Relaxed structures: amorphous SiO2/HfO2 with an oxide layer of 50% Sc and 50% Yb

Each slab has the added oxide between SiO2 below and HfO2 above. Learned potentials melted, quenched and relaxed it. DFT then relaxed only its middle, for up to 12 steps.

A slab (Hf24O108Sc4Si24Yb4), relaxed in r2SCAN:
164
Lattice="10.5 0 0 0 10.5 0 0 0 29" pbc="T T F"
O 2.996 5.014 5.244
O 5.366 3.873 5.645
O 5.246 6.572 5.584
Si 4.455 5.193 5.947
O 0.257 4.085 6.208
O 7.318 8.254 6.179
Si 1.819 4.564 6.311
O 7.016 1.911 6.383
O 10.146 8.079 6.533
Si 5.887 7.631 6.669
O 3.101 0.407 6.765
O 2.465 3.141 6.832
Si 5.922 2.995 6.905
O 4.772 8.794 6.922
O 1.563 6.036 6.975
Si 8.675 8.676 7.017
O 8.685 10.321 7.066
Si 8.118 1.306 7.417
Si 0.922 7.451 7.414
O 2.119 8.527 7.351
Si 3.167 1.871 7.513
O 9.255 2.443 7.528
Si 3.418 9.474 7.498
O 4.248 5.209 7.604
O 4.739 2.2 7.661
Si 10.026 3.853 7.661
O 6.521 4.073 7.996
O 6.17 6.789 8.042
O 9.201 5.213 8.062
O 8.483 7.932 8.442
Si 5.619 5.339 8.515
O 7.323 1.287 8.832
O 0.644 3.569 8.815
O 0.328 7.123 8.907
O 2.486 1.594 8.968
Si 9.276 6.598 8.961
O 3.622 9.763 9.1
Si 2.956 0.427 10.027
O 5.373 5.443 10.094
O 8.553 6.278 10.31
Si 7.603 1.51 10.424
Si 1.118 3.228 10.409
O 8.465 2.897 10.594
O 2.372 4.131 10.792
O 3.946 1.311 10.931
O 8.262 0.137 11.002
O 3.078 6.88 10.957
O 1.047 1.73 11.136
O 2.117 10.03 11.096
Si 4.592 6.33 11.221
O 6.346 1.837 11.402
O 0.026 4.043 11.467
O 5.249 7.747 11.688
Si 9.031 6.655 11.794
Si 9.012 3.721 11.903
Sc 1.726 5.65 12.002
O 0.076 6.738 12.01
Si 5.019 1.188 12.098
O 8.35 8.124 12.137
Si 8.857 9.76 12.239
O 10.432 9.902 12.245
Si 1.168 0.507 12.374
O 8.368 5.222 12.38
O 4.644 5.325 12.517
Hf 3.328 8.603 12.534
O 5.123 10.182 12.613
O 8.385 2.943 13.18
Yb 6.446 4.335 13.199
O 4.718 2.266 13.297
O 2.42 7.039 13.383
Yb 6.371 8.584 13.409
O 2.385 10.321 13.408
O 8.133 10.063 13.647
O 0.602 1.431 13.716
O 6.591 6.308 14.033
O 4.402 8.165 14.204
O 2.883 4.087 14.25
Sc 4.005 6.13 14.475
Si 4.128 3.097 14.589
O 0.058 4.338 14.597
Sc 9.671 2.601 14.783
O 5.361 4.081 14.961
Yb 1.829 0.662 15.406
O 7.231 8.257 15.443
O 0.691 9.256 15.505
Si 6.773 6.706 15.613
Yb 9.054 9.463 15.614
Sc 1.521 4.318 15.773
O 3.669 2.207 15.875
O 2.4 6.17 15.901
O 9.127 0.903 16.199
O 5.252 6.456 16.21
Hf 2.092 8.075 16.285
O 0.767 2.433 16.416
O 3.265 9.74 16.404
O 8.546 3.274 16.537
O 7.769 5.84 16.521
Hf 9.755 2.046 17.731
O 8.96 8.679 17.732
O 5.59 1.003 17.912
Hf 4.229 2.709 17.929
Hf 7.868 4.446 17.925
O 3.489 7.683 17.864
O 0.905 8.037 17.927
O 5.717 4.23 17.969
O 5.93 8.241 18.036
Hf 4.505 9.722 18.006
O 2.633 3.983 18.136
O 0.212 0.213 18.232
O 3.012 1.073 18.252
Hf 5.199 6.29 18.255
O 9.937 4.249 18.502
Si 10.332 9.154 18.67
O 8.026 2.336 19.021
O 7.121 6.244 19.113
Hf 7.57 8.255 19.254
Hf 1.187 4.249 19.499
Hf 2.347 7.588 19.527
Hf 1.784 0.605 19.656
Hf 6.49 1.285 19.732
O 0.692 2.294 19.729
O 3.682 9.525 19.819
O 6.512 9.849 19.793
O 4.742 2.418 19.915
O 1.056 6.142 19.911
O 4.004 6.221 19.878
O 1.12 9.239 19.921
O 9.24 9.291 19.945
O 2.74 0.79 21.519
O 7.991 0.79 21.508
O 2.741 4.268 21.517
O 7.992 4.267 21.509
O 2.754 7.778 21.514
O 8.005 7.778 21.505
O 0.021 0.78 21.715
O 5.269 0.78 21.714
O 0.022 4.273 21.715
O 5.27 4.273 21.714
O 0.032 7.777 21.705
O 5.28 7.777 21.702
Hf 4.153 2.527 22.005
Hf 9.405 2.526 21.998
Hf 4.165 6.026 21.996
Hf 9.418 6.025 21.991
Hf 4.165 9.528 21.998
Hf 9.418 9.527 21.99
Hf 1.495 0.778 23.106
Hf 6.748 0.779 23.097
Hf 1.497 4.273 23.105
Hf 6.748 4.273 23.098
Hf 1.503 7.775 23.099
Hf 6.755 7.776 23.09
O 0.347 2.526 23.528
O 2.791 2.529 23.486
O 5.6 2.528 23.526
O 8.042 2.528 23.477
O 0.358 6.029 23.522
O 2.799 6.026 23.469
O 5.61 6.031 23.518
O 8.05 6.025 23.46
O 0.357 9.523 23.521
O 2.799 9.529 23.47
O 5.611 9.524 23.52
O 8.05 9.53 23.459

A slab (Hf24O108Sc4Si24Yb4), relaxed in r2SCAN:
164
Lattice="10.5 0 0 0 10.5 0 0 0 29" pbc="T T F"
O 10.183 8.895 5.3
O 0.717 1.18 5.523
O 10.373 3.712 5.649
O 9.416 6.224 5.571
O 7.665 4.291 5.92
O 4.187 0.811 6.018
Si 0.645 10.102 5.995
O 5.076 3.48 6.063
Si 9.2 7.764 6.066
O 7.568 8.087 6.12
O 2.51 2.918 6.2
Si 9.216 4.729 6.225
O 2.205 9.547 6.151
Si 0.905 2.618 6.326
O 4.89 8.663 6.473
Si 3.995 2.358 6.592
O 5.842 6.102 6.63
Si 6.223 4.49 6.668
Si 3.746 9.859 6.691
Si 6.169 7.696 6.928
O 10.27 10.38 7.328
O 9.73 7.758 7.601
O 0.59 2.769 7.946
O 9.373 4.705 7.855
O 4.166 2.169 8.212
O 6.368 3.982 8.196
Si 9.988 9.17 8.342
O 3.679 10.112 8.311
O 6.127 0.39 8.493
O 6.428 7.874 8.552
Si 10.389 3.931 8.867
Si 4.596 0.791 8.974
O 0.977 9.071 8.962
O 8.571 9.499 9.019
O 8.332 1.494 9.285
Si 7.473 0.144 9.37
O 0.991 4.953 9.495
Si 6.147 4.237 9.753
O 6.594 5.742 10.008
Si 6.542 7.318 10.086
O 9.672 3.44 10.2
O 4.649 3.998 10.31
O 4.264 0.977 10.497
Si 1.334 8.697 10.536
Si 8.443 2.49 10.55
O 7.058 3.289 10.659
O 2.911 8.869 10.845
Si 1.286 5.636 10.946
O 0.819 7.196 10.861
O 5.215 7.787 10.852
O 6.862 10.364 10.858
O 2.908 5.685 11.135
O 7.757 7.653 11.171
Si 3.965 4.596 11.643
O 0.655 9.731 11.6
Si 4.119 8.424 11.81
O 8.68 1.703 11.893
Sc 3.712 1.415 12.234
O 0.718 4.84 12.225
Si 6.229 0.166 12.296
O 3.271 3.397 12.535
O 4.793 9.811 12.493
O 5.105 5.235 12.585
Si 7.961 7.132 12.706
O 5.704 1.663 12.751
O 7.705 5.498 12.891
O 1.887 1.121 13.027
O 3.642 7.528 13.04
Si 1.019 10.245 13.113
Sc 1.294 3.462 13.489
O 9.175 7.689 13.531
O 7.244 10.204 13.456
Si 6.234 5.708 13.617
Sc 8.704 1.238 13.713
O 6.507 7.377 13.664
O 10.123 10.378 13.927
O 10.233 2.462 14.124
O 1.707 9.134 14.085
Yb 5.867 2.666 14.746
Hf 2.84 7.553 14.829
O 5.97 4.927 14.993
Yb 10.005 8.643 15.137
Yb 6.305 9.232 15.15
O 7.886 2.511 15.19
O 3.041 5.609 15.325
O 5.275 0.653 15.364
O 0.99 4.081 15.42
O 0.94 7.149 15.584
O 4.503 8.211 15.675
Hf 9.703 3.07 15.952
O 8.247 9.406 16.151
O 4.707 2.952 16.468
Yb 4.511 5.118 16.748
Hf 1.301 5.57 16.693
Hf 4.735 1.027 17.24
O 9.891 1.693 17.277
O 9.949 4.595 17.259
O 3.095 7.147 17.383
Si 4.475 8.301 17.431
O 5.88 9.429 17.376
O 3.473 9.777 17.4
O 5.678 6.847 17.533
O 6.659 1.328 17.875
Hf 7.794 10.014 18.038
O 2.7 4.661 18.058
O 10.295 6.814 18.119
O 2.913 1.558 18.209
O 9.826 9.885 18.513
Hf 9.855 4.87 19.231
O 4.411 8.331 19.186
O 7.819 8.428 19.232
Hf 10.035 1.535 19.258
O 4.915 3.206 19.258
O 8.504 3.254 19.321
Hf 2.924 10.11 19.318
Hf 2.849 3.094 19.369
O 0.721 3.229 19.4
Sc 2.884 6.785 19.408
Hf 6.354 7.019 19.412
Hf 6.71 2.409 19.547
Hf 10.151 8.173 19.47
O 1.609 8.51 19.544
O 4.617 0.506 19.911
O 8.117 0.752 19.869
O 8.085 5.857 19.855
O 1.218 0.622 19.961
O 1.076 5.792 19.983
O 4.708 5.878 19.951
O 2.907 1.935 21.518
O 6.406 1.933 21.519
O 9.912 1.937 21.52
O 2.905 7.185 21.517
O 6.41 7.181 21.514
O 9.917 7.187 21.517
O 2.903 4.657 21.715
O 6.405 4.655 21.711
O 9.907 4.658 21.711
O 2.908 9.908 21.718
O 6.407 9.905 21.712
O 9.909 9.908 21.717
Hf 1.158 0.523 22.004
Hf 4.656 0.521 22.003
Hf 8.156 0.519 22.004
Hf 1.156 5.774 22.001
Hf 4.654 5.769 21.997
Hf 8.155 5.77 21.999
Hf 2.903 3.185 23.104
Hf 6.403 3.183 23.103
Hf 9.906 3.187 23.104
Hf 2.907 8.434 23.103
Hf 6.407 8.431 23.101
Hf 9.909 8.436 23.105
O 1.156 1.893 23.477
O 4.655 1.888 23.476
O 8.152 1.888 23.475
O 1.152 4.335 23.53
O 4.655 4.329 23.525
O 8.155 4.331 23.526
O 1.156 7.141 23.477
O 4.658 7.136 23.47
O 8.157 7.138 23.47
O 1.159 9.583 23.534
O 4.659 9.578 23.528
O 8.155 9.58 23.529

A slab (Hf24O108Sc4Si24Yb4), relaxed in r2SCAN:
164
Lattice="10.5 0 0 0 10.5 0 0 0 29" pbc="T T F"
O 1.71 0.561 5.297
O 2.025 3.406 5.425
O 8.828 3.955 5.736
O 2.77 6.049 5.687
O 9.518 6.581 5.677
O 4.935 7.755 5.8
O 2.35 8.626 5.805
O 10.242 9.147 5.771
Si 1.447 2 6.018
O 10.325 1.927 6.141
Si 1.227 9.735 6.14
O 7.623 1.511 6.246
Si 3.375 7.465 6.255
Si 2.111 4.739 6.401
O 7.717 8.217 6.352
Si 8.882 2.516 6.513
Si 9.522 5.212 6.52
Si 9.323 7.994 6.459
Si 6.15 8.318 6.772
O 0.576 4.932 6.899
O 5.924 9.937 6.864
Si 6.875 0.625 7.412
O 2.175 1.933 7.475
O 3.033 4.495 7.696
O 1.116 10.161 7.73
O 8.635 5.38 7.887
O 3.365 7.484 7.881
O 9.944 7.774 7.965
O 8.842 2.826 8.111
O 5.944 7.46 8.152
O 8.086 10.448 8.257
O 5.98 1.523 8.404
Si 1.67 0.915 8.628
Si 8.258 4.146 8.862
Si 4.543 7.228 8.97
O 6.67 3.954 9.086
Si 3.448 4.471 9.225
O 2.795 0.16 9.539
Si 5.757 2.688 9.475
O 4.229 3.107 9.468
Si 10.444 7.964 9.542
O 4.359 5.763 9.61
O 0.88 1.901 9.679
Si 8.085 9.97 9.862
O 4.199 8.378 10.027
O 1.46 8.452 9.971
O 2.114 4.322 10.08
O 9.415 9.066 10.15
O 6.775 9.193 10.346
O 8.591 4.619 10.362
O 10.29 6.56 10.373
Si 2.81 9.287 10.425
Si 1.329 3.073 10.747
O 8.221 0.78 10.861
O 6.012 2.173 10.966
Si 9.798 5.256 11.217
O 0.136 3.904 11.415
Si 7.028 1.303 11.836
Sc 5.37 8.938 11.777
O 3.368 9.508 11.904
O 2.094 2.455 12.005
O 6.248 0.116 12.629
O 6.189 7.219 12.617
O 9.522 5.73 12.763
O 7.559 2.248 13.049
O 3.809 6.031 13.227
O 1.166 0.496 13.35
O 6.265 4.688 13.415
Yb 8.652 7.754 13.378
Si 1.6 2.053 13.496
Si 5.386 6.085 13.493
O 10.195 8.938 13.892
O 0.32 2.932 14.138
Si 6.942 3.384 14.101
Si 1.019 9.729 14.391
O 2.806 2.306 14.507
O 7.287 8.842 14.527
O 2.206 8.669 14.619
Hf 9.941 4.903 14.713
Yb 6.653 0.353 14.794
O 8.288 3.701 14.942
O 5.87 2.533 14.96
Yb 2.976 6.828 15.02
O 8.61 6.443 15.149
O 5.339 6.555 15.116
O 1.208 5.609 15.344
O 0.89 0.144 15.794
Sc 9.948 1.851 15.759
O 4.879 0.17 15.873
O 8.443 0.617 15.909
Sc 4.066 2.09 15.866
Sc 6.946 7.492 15.878
O 9.997 3.919 16.773
O 3.55 3.676 17.26
O 3.314 6.344 17.383
O 6.729 8.987 17.378
Yb 1.387 5.126 17.524
O 3.143 1.123 17.574
O 6.651 3.859 17.62
O 6.721 6.322 17.59
O 3.108 9.089 17.561
O 10.103 9.164 17.637
O 10.18 1.232 17.681
O 10.039 6.307 17.694
O 6.595 1.017 17.778
Hf 8.425 5.023 17.849
Hf 1.395 10.233 17.808
Hf 4.858 10.235 17.852
Hf 8.408 10.336 17.87
Hf 4.964 4.982 17.953
O 1.413 3.513 18.967
Hf 3.118 7.635 19.048
Hf 3.18 2.431 19.096
Hf 6.673 2.433 19.125
Hf 6.687 7.685 19.149
Hf 10.154 7.705 19.108
Hf 10.256 2.435 19.218
O 8.574 3.555 19.192
O 4.943 8.729 19.261
O 1.401 8.782 19.305
O 8.351 8.795 19.347
O 4.892 3.563 19.412
O 4.903 6.229 19.546
O 1.489 6.282 19.483
O 1.429 1.005 19.55
O 4.821 1.019 19.55
O 8.432 1.041 19.566
O 8.331 6.21 19.569
O 3.153 2.145 21.21
O 10.147 2.149 21.204
O 6.653 2.152 21.215
O 3.162 7.394 21.205
O 6.668 7.4 21.209
O 10.152 7.395 21.2
O 3.158 4.866 21.406
O 6.657 4.873 21.412
O 10.157 4.867 21.401
O 3.16 10.118 21.397
O 6.658 10.122 21.404
O 10.155 10.121 21.394
Hf 1.406 0.734 21.683
Hf 4.908 0.737 21.695
Hf 8.406 0.741 21.689
Hf 1.407 5.98 21.687
Hf 4.908 5.985 21.694
Hf 8.411 5.988 21.691
Hf 3.154 3.396 22.797
Hf 6.655 3.402 22.802
Hf 10.154 3.397 22.793
Hf 3.16 8.648 22.788
Hf 10.158 8.649 22.784
Hf 6.663 8.65 22.794
O 1.399 2.1 23.158
O 4.901 2.103 23.171
O 8.406 2.107 23.167
O 1.405 4.543 23.221
O 4.902 4.546 23.226
O 8.408 4.551 23.222
O 1.408 7.352 23.153
O 4.913 7.353 23.164
O 8.418 7.356 23.166
O 1.409 9.794 23.208
O 4.908 9.794 23.218
O 8.411 9.8 23.215

A slab (Hf24O108Sc4Si24Yb4), relaxed in r2SCAN:
164
Lattice="10.5 0 0 0 10.5 0 0 0 29" pbc="T T F"
O 8.546 9.016 5.175
O 9.991 1.163 5.372
O 8.214 6.169 5.404
O 1.482 3.083 5.8
O 9.409 3.753 5.817
Si 7.879 7.685 5.938
Si 9.007 10.452 5.926
O 6.736 4.058 6
O 7.59 0.715 6.143
O 2.165 5.665 6.083
O 6.249 7.796 6.093
Si 10.462 2.546 6.161
Si 8.198 4.75 6.247
O 4.088 3.887 6.421
O 3.49 7.952 6.387
Si 2.477 4.132 6.568
O 5.176 10.099 6.609
Si 4.969 8.501 6.831
Si 5.566 3.624 7.049
Si 2.273 7.023 6.982
O 0.841 7.789 7.031
Si 6.334 0.602 7.161
O 9.816 9.944 7.251
O 5.664 2.043 7.362
O 8.616 7.689 7.376
O 10.492 2.224 7.743
Si 10.016 8.405 7.752
O 8.33 4.993 7.864
O 2.137 4.033 8.153
O 5.89 4.426 8.448
O 4.992 8.235 8.42
O 6.987 0.029 8.526
O 2.608 6.528 8.507
Si 0.999 2.96 8.851
Si 7.31 4.896 9.128
O 10.199 8.272 9.333
O 1.767 1.721 9.502
Si 1.951 5.425 9.623
O 6.655 6.309 9.678
Si 5.888 7.726 9.722
O 0.652 4.215 9.821
O 7.199 8.628 10.093
Si 7.09 10.227 10.125
O 3.315 4.896 10.328
O 7.792 4.081 10.419
O 1.183 6.448 10.608
O 3.159 10.398 10.747
Si 0.239 7.723 10.758
O 5.714 0.085 10.905
Si 2.523 1.383 10.905
O 4.807 8.105 10.911
O 8.296 0.329 11.057
O 3.726 2.43 11.15
Si 4.444 9.651 11.405
Si 3.899 3.991 11.506
O 1.061 8.849 11.513
O 9.442 7.294 11.685
O 5.475 4.195 11.792
Si 7.096 3.911 11.901
O 1.452 1.506 12.095
O 7.322 2.36 12.316
Si 8.168 1.02 12.564
O 3.032 4.404 12.819
Sc 0.757 10.195 12.811
O 4.364 9.607 13.005
O 7.543 4.766 13.155
Si 9.134 7.64 13.215
O 9.628 1.155 13.293
O 7.413 0.146 13.703
O 9.702 9.106 13.66
O 7.613 7.544 13.751
Yb 6.144 9.045 14.019
Yb 0.825 2.248 14.236
O 9.875 6.672 14.311
O 1.777 0.272 14.427
O 10.367 4.072 14.392
Si 2.981 4.524 14.43
Yb 6.277 4.328 14.772
O 4.33 5.301 14.912
O 1.865 5.718 14.906
O 2.611 3.11 15.046
Si 0.203 5.467 15.006
Sc 9.07 10.324 15.284
O 6.033 2.445 15.695
O 4.739 8.851 15.668
Sc 3.162 10.335 15.714
O 7.307 9.097 15.89
Yb 3.449 7.1 15.982
Sc 8.312 7.252 15.973
O 6.89 5.753 16.126
O 2.117 8.721 16.085
O 10.365 1.431 16.151
O 9.827 8.837 16.428
O 10.245 5.724 16.553
O 4.663 0.351 17.313
Hf 5.9 9.158 17.414
O 2.155 0.307 17.62
Hf 5.849 2.13 17.565
O 4.852 7.185 17.629
O 4.654 3.968 17.664
Hf 0.882 8.946 17.695
O 2.265 6.958 17.82
O 7.173 0.391 17.857
Hf 0.731 1.78 17.934
O 7.184 3.731 17.909
O 7.428 7.391 17.898
O 1.652 3.727 17.983
Hf 6.033 5.502 18.058
Hf 0.797 5.587 18.314
O 10.297 10.447 18.623
O 10.402 7.527 18.754
O 9.63 2.296 18.964
O 4.725 9.102 19.25
Hf 3.46 0.282 19.278
O 4.522 2.031 19.291
Hf 3.372 3.76 19.288
Hf 8.484 0.39 19.373
O 9.668 5.247 19.358
Hf 3.57 7.332 19.387
Hf 8.377 3.71 19.465
Hf 8.603 7.186 19.464
O 4.556 5.542 19.573
O 2.179 9.002 19.712
O 2.042 1.899 19.794
O 7.231 5.567 19.826
O 2.067 5.502 19.913
O 7.766 9.04 19.886
O 7.308 1.997 19.953
O 3.288 0.258 21.501
O 8.54 0.26 21.509
O 3.287 3.762 21.503
O 8.537 3.763 21.509
O 3.289 7.26 21.501
O 8.54 7.259 21.508
O 0.761 0.265 21.7
O 6.013 0.267 21.7
O 0.759 3.765 21.698
O 6.012 3.766 21.701
O 0.762 7.264 21.7
O 6.013 7.266 21.702
Hf 1.875 2.016 21.985
Hf 7.127 2.016 21.992
Hf 1.876 5.515 21.986
Hf 7.128 5.515 21.994
Hf 1.877 9.014 21.986
Hf 7.128 9.016 21.993
Hf 4.54 0.264 23.086
Hf 9.792 0.264 23.093
Hf 4.54 3.764 23.087
Hf 9.792 3.764 23.092
Hf 4.54 7.265 23.087
Hf 9.792 7.264 23.092
O 0.438 2.016 23.514
O 3.245 2.013 23.456
O 5.686 2.015 23.514
O 8.497 2.016 23.465
O 0.44 5.514 23.512
O 3.247 5.516 23.457
O 5.687 5.514 23.515
O 8.498 5.516 23.468
O 0.439 9.016 23.512
O 3.247 9.012 23.459
O 5.687 9.017 23.514
O 8.499 9.012 23.466

A slab (Hf24O108Sc4Si24Yb4), relaxed in r2SCAN:
164
Lattice="10.5 0 0 0 10.5 0 0 0 29" pbc="T T F"
O 1.194 2.421 5.19
O 9.444 0.815 5.55
O 3.773 2.955 5.615
O 1.853 4.984 5.573
O 1.628 7.661 5.668
O 5.391 8.342 5.824
O 7.312 9.922 5.849
Si 2.246 3.444 5.908
O 3.962 6.274 5.894
O 5.031 0.62 5.964
Si 0.433 1.247 6.012
O 1.341 10.381 5.969
O 9.752 8.802 6.139
Si 2.404 6.354 6.263
O 6.418 5.698 6.395
Si 0.856 8.887 6.407
Si 5.823 9.786 6.438
Si 8.786 10.09 6.402
Si 4.861 2.137 6.523
O 6.269 3.005 6.535
Si 5.295 6.881 6.538
Si 6.443 4.4 7.387
O 0.125 1.775 7.516
O 2.088 3.343 7.507
O 2.34 6.485 7.892
O 1.108 8.76 8.004
O 8.699 10.322 8.017
O 4.353 1.982 8.074
O 5.27 7.155 8.14
O 5.719 9.681 8.067
O 5.158 4.375 8.383
O 7.704 4.504 8.418
Si 0.986 2.712 8.495
Si 1.553 7.498 8.906
Si 5.941 8.342 8.995
O 0.121 3.906 9.143
Si 4.643 3.076 9.255
O 7.515 8.285 9.298
O 0.35 6.605 9.443
Si 8.393 9.678 9.482
O 1.448 1.658 9.614
Si 7.908 4.372 10.042
Si 0.132 5.175 10.121
O 2.616 7.969 10.055
O 5.706 2.291 10.175
O 7.506 0.27 10.303
O 3.483 3.619 10.273
O 9.691 9.225 10.286
O 8.188 2.824 10.441
O 5.128 8.677 10.358
O 3.194 0.068 10.618
O 9.132 5.225 10.682
Si 7.062 1.719 10.845
O 6.628 4.958 10.844
Si 3.618 9.032 10.847
Si 1.837 0.904 10.994
O 1.341 4.848 11.178
Si 2.533 3.678 11.602
O 0.824 10.423 11.738
Si 10.369 9.067 11.79
O 0.713 7.709 11.935
O 2.058 2.185 11.975
O 4.726 6.321 12.105
Si 6.181 5.675 12.216
Yb 2.511 6.692 12.333
O 6.905 1.742 12.445
O 3.568 8.64 12.41
O 7.122 6.922 12.741
O 2.844 4.412 12.983
O 9.287 9.053 12.966
Yb 5.453 8.174 13.415
O 6.287 4.571 13.472
Si 6.17 1.14 13.795
O 6.133 10.052 13.765
Sc 8.84 7.351 13.889
O 4.662 1.747 13.965
O 9.561 5.409 14.082
O 2.028 6.522 14.331
Yb 1.013 4.576 14.359
O 10.332 2.792 14.537
Yb 8.392 3.619 14.593
O 5.139 6.584 14.904
O 7.133 1.791 14.974
Si 5.758 5.081 14.976
O 4.569 4.207 15.63
O 7.967 7.913 15.563
Hf 3.932 2.22 15.718
O 7.123 4.903 15.802
Sc 3.25 6.219 15.803
O 2.151 1.436 16.15
Sc 10.443 1.737 16.189
O 2.022 4.544 16.249
O 9.018 0.421 16.524
O 5.211 1.219 16.68
O 3.186 7.887 16.719
O 8.732 3.102 16.765
Hf 7.284 1.219 17.009
Hf 7.713 7.939 17.463
O 9.022 6.24 17.645
Hf 7.72 4.645 17.799
O 6.693 9.751 17.849
O 6.43 6.408 17.874
O 0.706 2.75 17.954
O 0.908 9.877 17.968
O 6.564 2.946 18.051
Sc 2.14 1.063 18.193
Hf 2.09 4.384 18.236
O 1.335 6.386 18.181
O 3.393 2.677 18.43
Hf 2.324 8.373 18.354
O 3.481 10.166 18.612
O 3.898 5.077 18.746
O 9.068 8.301 18.988
O 8.905 1.107 19.229
Hf 10.199 6.419 19.314
Hf 5.13 2.955 19.401
O 8.968 4.47 19.406
Hf 5.264 9.729 19.366
Hf 9.988 2.747 19.545
Hf 5.191 6.408 19.488
O 3.903 7.926 19.493
Hf 10.089 9.959 19.46
O 5.839 1.114 19.906
O 0.96 4.529 19.934
O 0.944 1.119 19.987
O 6.211 4.623 19.962
O 0.9 8.142 19.975
O 6.364 8.093 19.976
O 5.014 2.848 21.573
O 10.264 2.85 21.572
O 5.012 6.351 21.572
O 10.262 6.351 21.571
O 5.012 9.849 21.571
O 10.263 9.852 21.57
O 2.292 2.842 21.768
O 7.541 2.844 21.769
O 2.291 6.341 21.767
O 7.542 6.342 21.77
O 2.291 9.842 21.768
O 7.541 9.842 21.767
Hf 1.178 1.093 22.057
Hf 6.428 1.092 22.055
Hf 1.179 4.592 22.056
Hf 6.429 4.594 22.057
Hf 1.179 8.093 22.054
Hf 6.428 8.093 22.056
Hf 3.764 2.842 23.158
Hf 9.015 2.843 23.158
Hf 3.764 6.342 23.157
Hf 9.015 6.343 23.156
Hf 3.764 9.841 23.156
Hf 9.014 9.842 23.157
O 5.06 1.094 23.528
O 10.31 1.097 23.53
O 5.059 4.597 23.529
O 10.31 4.598 23.526
O 5.059 8.097 23.529
O 10.31 8.098 23.527
O 2.619 1.091 23.582
O 7.869 1.093 23.581
O 2.618 4.591 23.582
O 7.869 4.592 23.585
O 2.619 8.091 23.58
O 7.87 8.092 23.581

A slab (Hf24O108Sc4Si24Yb4), relaxed in r2SCAN:
164
Lattice="10.5 0 0 0 10.5 0 0 0 29" pbc="T T F"
O 4.05 3.231 5.324
O 6.595 4.036 5.397
O 1.349 4.02 5.577
O 7.47 6.649 5.588
O 6.12 1.372 5.734
O 5.039 7.69 5.743
O 3.249 5.728 5.807
Si 5.555 2.891 5.909
O 6.96 9.418 5.944
O 9.084 4.483 5.996
Si 2.902 4.169 6.057
Si 7.578 5.099 6.161
Si 6.583 7.89 6.224
O 8.576 0.774 6.416
Si 0.034 3.964 6.561
Si 3.808 7.034 6.571
Si 7.029 0.372 6.67
O 2.605 8.134 6.681
O 0.008 2.388 6.949
O 0.534 10.145 6.913
Si 9.966 0.881 7.226
O 5.448 2.96 7.516
O 2.979 3.756 7.648
Si 1.488 8.949 7.567
O 6.995 5.216 7.697
O 0.316 5.029 7.753
O 6.71 7.757 7.848
O 4.504 6.445 7.945
O 0.514 7.755 8.123
O 6.599 0.377 8.295
Si 6.077 6.374 8.415
Si 4.164 3.02 8.473
O 2.411 9.719 8.653
O 9.461 0.794 8.755
Si 0.559 6.25 8.764
O 3.743 1.508 8.881
O 2.094 5.963 9.28
Si 2.745 0.455 9.608
O 1.389 1.306 9.685
O 4.049 3.937 9.806
Si 6.62 0.21 9.896
O 6.056 6.345 10.028
O 9.992 6.311 9.989
Si 10.357 1.068 10.112
O 5.376 9.696 10.181
Si 2.782 4.874 10.254
O 7.88 9.798 10.329
O 6.5 1.471 10.876
O 10.113 2.418 10.981
O 1.559 4.204 11.053
O 3.124 10.3 11.059
O 10.245 10.315 11.128
O 3.684 5.77 11.306
Si 5.175 6.492 11.349
Si 4.539 9.637 11.549
Si 9.935 6.817 11.559
Si 8.823 9.678 11.614
O 4.538 7.96 11.784
Si 0.805 3.035 11.944
O 9.004 8.107 11.864
O 0.914 7.115 12.053
O 9.127 5.679 12.379
O 2 2.239 12.624
O 5.901 5.783 12.575
Yb 2.731 6.888 12.888
O 5.005 10.317 12.927
O 8.256 10.479 12.923
Yb 6.393 1.472 13.019
O 10.379 3.567 13.201
O 7.57 3.774 13.207
Si 9.056 4.499 13.446
O 5.116 3.295 13.483
Si 6.147 4.54 13.638
Yb 3.03 3.019 14.261
O 2.681 5.333 14.268
O 3.764 7.726 14.571
O 9.143 4.768 15.016
O 6.177 5.282 15.056
Yb 8.576 10.444 15.056
O 6.846 1.103 15.165
O 0.253 7.249 15.174
O 3.626 1.261 15.473
Sc 3.981 9.79 15.507
O 1.454 2.374 15.569
Sc 5.261 6.946 15.708
O 8.261 8.321 15.655
Hf 2.104 6.705 15.838
O 9.299 1.718 15.852
Hf 10.342 3.451 16.003
O 2.254 8.804 16.136
Si 9.642 7.665 16.232
O 5.686 8.926 16.252
O 1.194 4.973 16.353
Sc 7.432 1.883 16.992
O 3.814 6.463 17.147
Hf 2.422 1.664 17.201
O 10.191 8.845 17.248
O 6.262 3.519 17.414
O 9.046 6.588 17.381
O 8.833 3.637 17.469
O 6.356 6.756 17.503
O 8.084 10.446 17.525
O 3.497 3.338 17.563
Hf 7.242 8.625 17.624
O 3.532 10.371 17.586
Hf 7.387 5.079 17.885
O 1.417 6.967 17.913
O 0.886 2.982 17.99
Hf 1.906 9.005 18.093
O 1.002 0.37 18.154
Sc 2.057 4.828 18.169
O 5.948 1.444 18.747
Hf 4.889 3.257 18.992
Hf 4.732 6.778 19.027
O 5.824 8.737 19.03
Hf 9.728 10.241 18.96
Hf 10.211 6.955 19.138
Hf 9.887 3.463 19.188
Hf 4.73 10.459 19.175
O 5.913 5.1 19.31
O 8.524 8.512 19.406
O 8.999 1.615 19.506
O 0.557 5.122 19.471
O 3.362 8.527 19.504
O 3.466 1.634 19.563
O 8.555 5.11 19.553
O 3.457 5.193 19.583
O 0.56 8.721 19.628
O 4.557 3.362 21.198
O 9.807 3.363 21.193
O 4.555 6.86 21.192
O 9.805 6.861 21.186
O 4.56 10.365 21.197
O 9.809 10.366 21.191
O 2.027 3.363 21.392
O 7.276 3.36 21.391
O 2.024 6.863 21.381
O 7.275 6.862 21.38
O 2.03 10.365 21.391
O 7.277 10.361 21.388
Hf 3.144 1.615 21.682
Hf 8.393 1.612 21.675
Hf 3.141 5.114 21.676
Hf 8.391 5.112 21.67
Hf 3.141 8.612 21.673
Hf 8.391 8.611 21.668
Hf 0.552 3.362 22.781
Hf 5.805 3.361 22.783
Hf 0.552 6.862 22.773
Hf 5.804 6.86 22.776
Hf 0.555 10.361 22.779
Hf 5.806 10.359 22.782
O 9.754 5.117 23.149
O 4.507 8.61 23.148
O 9.756 8.613 23.143
O 1.698 1.613 23.206
O 4.507 1.615 23.162
O 6.95 1.609 23.202
O 9.755 1.614 23.153
O 1.697 5.115 23.2
O 4.505 5.115 23.153
O 6.949 5.113 23.197
O 1.699 8.609 23.198
O 6.95 8.608 23.198
